Relaxed structures from a DFT study of one Pt atom on free-standing monolayer 1H-MoTe2 with one Mo vacancy

They can include metastable forms and reference structures, such as a clean host or a free molecule. Learned potentials proposed many of the starting structures, and made any amorphous part.

A slab (Mo20PtTe42), relaxed in r2SCAN+rVV10:
63
Lattice="15.928 3.0653 0 -10.6187 12.2614 0 0 0 18" pbc="T T F"
Te 1.782 5.204 7.13
Te -7.028 8.157 7.134
Te -5.281 11.205 7.135
Te 1.69 11.182 7.121
Te 7.074 2.033 7.211
Te 3.561 2.061 7.217
Te -1.765 5.129 7.176
Te 5.313 5.132 7.216
Te 8.858 5.095 7.209
Te 12.407 5.091 7.207
Te -3.547 8.167 7.22
Te -0.011 8.165 7.212
Te 3.545 8.199 7.205
Te 7.103 8.184 7.215
Te 10.632 8.155 7.207
Te -1.781 11.234 7.211
Te 5.314 11.233 7.22
Te -0.026 14.275 7.181
Te 0.074 2.151 7.271
Te 3.478 14.185 7.272
Te -8.935 11.296 7.424
Mo 8.859 3.037 9
Mo 12.315 3.033 9
Mo -1.781 3.135 9
Mo 5.327 3.083 9
Pt 15.637 3.23 9
Mo 1.877 3.285 9
Mo -3.521 6.109 9
Mo 0.006 6.11 9
Mo 7.099 6.136 9
Mo 10.634 6.111 9
Mo 3.513 6.165 9
Mo -5.341 9.21 9
Mo -1.773 9.192 9
Mo 1.749 9.211 9
Mo 5.317 9.191 9
Mo 8.892 9.227 9
Mo 3.39 12.057 9
Mo 7.199 12.117 9
Mo -6.897 12.25 9
Mo -3.566 12.228 9
Mo 0.013 12.246 9
Te -8.935 11.296 10.575
Te 0.074 2.151 10.728
Te 3.478 14.185 10.727
Te 7.074 2.033 10.79
Te 3.56 2.061 10.783
Te -1.765 5.129 10.824
Te 5.313 5.132 10.785
Te 8.858 5.095 10.791
Te 12.407 5.091 10.793
Te -3.547 8.167 10.78
Te -0.011 8.165 10.789
Te 3.545 8.199 10.795
Te 7.103 8.184 10.785
Te 10.632 8.155 10.793
Te -1.781 11.234 10.789
Te 5.314 11.233 10.78
Te -0.025 14.275 10.819
Te 1.782 5.204 10.87
Te -7.028 8.157 10.866
Te -5.281 11.206 10.865
Te 1.69 11.182 10.879

A slab (Mo20PtTe42, net moment 2 μB), relaxed in r2SCAN+rVV10:
63
Lattice="15.928 3.0653 0 -10.6187 12.2614 0 0 0 18" pbc="T T F"
Te -7.022 8.11 6.817
Te 1.715 11.19 6.82
Te 3.491 2.002 6.916
Te 7.048 2.008 6.878
Te 12.435 5.049 6.911
Te -1.773 5.115 6.858
Te 1.772 5.135 6.857
Te 5.301 5.077 6.886
Te 8.862 5.059 6.879
Te -0.01 8.142 6.877
Te 7.087 8.147 6.876
Te 10.637 8.108 6.878
Te -3.552 8.159 6.878
Te 3.55 8.18 6.866
Te -5.316 11.188 6.863
Te -1.777 11.218 6.884
Te -0.013 14.25 6.87
Te 5.315 11.25 6.957
Te 0.005 2.054 7.116
Te -8.988 11.236 7.267
Te 3.671 14.294 7.26
Mo 5.284 3.025 8.686
Mo 8.826 3.006 8.672
Mo 12.257 3.026 8.733
Mo -1.84 3.176 8.726
Mo 1.835 3.195 8.723
Mo -3.538 6.122 8.666
Mo -0.005 6.099 8.684
Mo 7.093 6.098 8.665
Mo 10.64 6.062 8.683
Mo 3.53 6.154 8.665
Mo -5.333 9.159 8.689
Mo -1.776 9.171 8.667
Mo 1.75 9.177 8.667
Mo 5.32 9.16 8.686
Mo 8.885 9.159 8.666
Mo 3.371 12.045 8.736
Mo 7.257 12.047 8.732
Mo -6.947 12.228 8.735
Mo -3.555 12.22 8.674
Mo 0.013 12.221 8.69
Te 3.525 2.028 10.513
Te 7.048 2.008 10.472
Te 5.307 5.095 10.452
Te 8.845 5.062 10.463
Te 12.398 5.073 10.517
Te -1.804 5.191 10.527
Te 1.804 5.209 10.524
Te -0.016 8.149 10.464
Te 7.099 8.134 10.461
Te 10.637 8.111 10.459
Te -3.536 8.157 10.468
Te 3.544 8.176 10.473
Te -5.235 11.176 10.539
Te -1.783 11.205 10.466
Te 5.318 11.211 10.481
Te -0.092 14.242 10.528
Te 0.003 2.434 10.622
Te -8.574 10.997 10.566
Te 1.659 11.11 10.575
Te 8.958 11.1 10.572
Te 3.257 14.051 10.576
Pt 5.305 15.321 11.183

A slab (Mo20PtTe42), relaxed in r2SCAN+rVV10:
63
Lattice="15.928 3.0653 0 -10.6187 12.2614 0 0 0 18" pbc="T T F"
Te -1.779 5.228 7.107
Te -7.013 8.117 7.134
Te 1.717 11.23 7.147
Te -0.058 14.257 7.107
Te 3.515 2.043 7.203
Te 7.056 2.048 7.216
Te 5.295 5.112 7.204
Te 8.855 5.084 7.208
Te 1.754 5.161 7.186
Te -3.553 8.187 7.217
Te -0.005 8.197 7.203
Te 3.531 8.186 7.209
Te 7.1 8.157 7.223
Te 10.64 8.15 7.199
Te -5.306 11.229 7.174
Te -1.785 11.245 7.216
Te 5.309 11.206 7.208
Te -0.063 2.158 7.277
Te 12.418 5.085 7.26
Te -8.809 11.128 7.279
Te 3.601 14.328 7.411
Pt 0.239 0.152 9
Mo 8.872 3.023 9
Mo 12.172 2.964 9
Mo 5.279 3.073 9
Mo 1.79 3.156 9
Mo -1.819 3.343 9
Mo -3.521 6.129 9
Mo 3.52 6.143 9
Mo 7.08 6.098 9
Mo 10.607 6.127 9
Mo -0.033 6.153 9
Mo -5.344 9.207 9
Mo -1.774 9.2 9
Mo 1.745 9.228 9
Mo 5.311 9.176 9
Mo 8.903 9.2 9
Mo 3.45 12.104 9
Mo 7.197 12.055 9
Mo -7.017 12.248 9
Mo -3.574 12.251 9
Mo 0.002 12.286 9
Te 3.601 14.328 10.589
Te -0.063 2.158 10.723
Te 12.418 5.085 10.739
Te -8.809 11.128 10.721
Te 3.515 2.042 10.796
Te 7.056 2.048 10.784
Te 5.296 5.112 10.796
Te 8.855 5.084 10.792
Te 1.754 5.161 10.814
Te -3.553 8.187 10.782
Te -0.005 8.197 10.797
Te 3.531 8.186 10.791
Te 7.1 8.157 10.777
Te 10.64 8.15 10.801
Te -5.306 11.229 10.826
Te -1.785 11.245 10.784
Te 5.309 11.206 10.792
Te -1.779 5.228 10.893
Te -7.013 8.118 10.866
Te 1.717 11.23 10.853
Te -0.058 14.257 10.893

A slab (Mo20PtTe42), relaxed in r2SCAN+rVV10:
63
Lattice="15.928 3.0653 0 -10.6187 12.2614 0 0 0 18" pbc="T T F"
Te -0.053 2.287 6.997
Te -8.664 11.076 7
Te 7.099 2.04 7.126
Te 3.559 2.058 7.072
Te 5.316 5.133 7.126
Te -1.79 5.203 7.055
Te 1.794 5.21 7.064
Te -7.008 8.105 7.062
Te -3.524 8.185 7.136
Te 0.01 8.21 7.134
Te 3.547 8.214 7.142
Te -5.215 11.219 7.066
Te 12.374 5.046 7.187
Te 8.849 5.093 7.152
Te 10.627 8.139 7.151
Te 7.078 8.181 7.158
Te -1.725 11.258 7.161
Te 1.781 11.281 7.186
Te 5.256 11.263 7.187
Te 0.028 14.293 7.187
Te 3.747 14.426 7.563
Pt 0.625 0.363 8.622
Mo 1.759 3.173 8.824
Mo -6.996 12.206 8.829
Mo 5.307 3.069 8.891
Mo -1.86 3.224 8.887
Mo -3.521 6.135 8.926
Mo -0.003 6.134 8.901
Mo 7.083 6.126 8.938
Mo 3.533 6.16 8.919
Mo -5.321 9.203 8.906
Mo -1.763 9.206 8.937
Mo 8.875 9.207 8.936
Mo 7.174 12.106 8.89
Mo -3.534 12.253 8.927
Mo 8.834 3.046 8.951
Mo 10.608 6.112 8.961
Mo 1.766 9.203 8.951
Mo 5.308 9.2 8.96
Mo 0.012 12.269 9.005
Mo 12.274 3.051 9.086
Mo 3.479 12.173 9.088
Te -0.06 2.032 10.527
Te -8.893 11.198 10.527
Te 3.493 2.026 10.619
Te 7.033 2.039 10.72
Te 1.766 5.112 10.702
Te 5.293 5.097 10.708
Te 8.833 5.096 10.749
Te -3.548 8.184 10.711
Te -0.005 8.159 10.723
Te 3.54 8.173 10.746
Te 7.096 8.167 10.732
Te 10.631 8.174 10.732
Te -5.322 11.242 10.711
Te -1.758 5.167 10.751
Te 12.402 5.152 10.772
Te -7.025 8.158 10.761
Te -1.795 11.23 10.752
Te 1.712 11.179 10.843
Te 5.36 11.229 10.775
Te -0.09 14.284 10.844
Te 3.294 14.166 11.003

A slab (Mo20Te42, net moment 2 μB), relaxed in r2SCAN+rVV10:
62
Lattice="15.928 3.0653 0 -10.6187 12.2614 0 0 0 18" pbc="T T F"
Te 1.779 5.175 7.148
Te -7.037 8.16 7.14
Te -5.284 11.21 7.138
Te 1.72 11.202 7.148
Te 7.071 2.03 7.205
Te 3.539 2.059 7.214
Te -1.756 5.134 7.168
Te 5.314 5.123 7.211
Te 8.86 5.09 7.212
Te 12.414 5.091 7.204
Te -3.547 8.173 7.217
Te -0.006 8.167 7.209
Te 3.546 8.189 7.202
Te 7.102 8.179 7.209
Te 10.635 8.158 7.209
Te -1.775 11.236 7.211
Te 5.303 11.239 7.214
Te -0.018 14.273 7.171
Te 0.045 2.059 7.334
Te 3.549 14.261 7.334
Te -8.966 11.309 7.488
Mo 8.852 3.026 9
Mo 12.292 3.047 9
Mo 5.32 3.076 9
Mo -1.803 3.157 9
Mo 1.834 3.234 9
Mo -3.52 6.122 9
Mo 0.013 6.111 9
Mo 7.095 6.134 9
Mo 10.639 6.11 9
Mo 3.524 6.154 9
Mo -5.346 9.214 9
Mo -1.772 9.195 9
Mo 1.76 9.203 9
Mo 5.321 9.189 9
Mo 8.88 9.222 9
Mo 3.428 12.125 9
Mo 7.179 12.109 9
Mo -3.565 12.236 9
Mo -6.9 12.257 9
Mo 0.02 12.253 9
Te -8.966 11.309 10.511
Te 0.044 2.059 10.665
Te 3.55 14.261 10.665
Te 7.071 2.03 10.796
Te 3.539 2.058 10.785
Te -1.756 5.133 10.832
Te 5.314 5.123 10.79
Te 8.86 5.09 10.788
Te 12.414 5.09 10.796
Te -3.548 8.173 10.783
Te -0.006 8.167 10.791
Te 3.546 8.189 10.798
Te 7.102 8.179 10.791
Te 10.635 8.158 10.791
Te -1.775 11.236 10.789
Te 5.303 11.239 10.786
Te -0.018 14.273 10.829
Te 1.779 5.174 10.852
Te -7.037 8.16 10.861
Te -5.284 11.21 10.862
Te 1.72 11.202 10.852
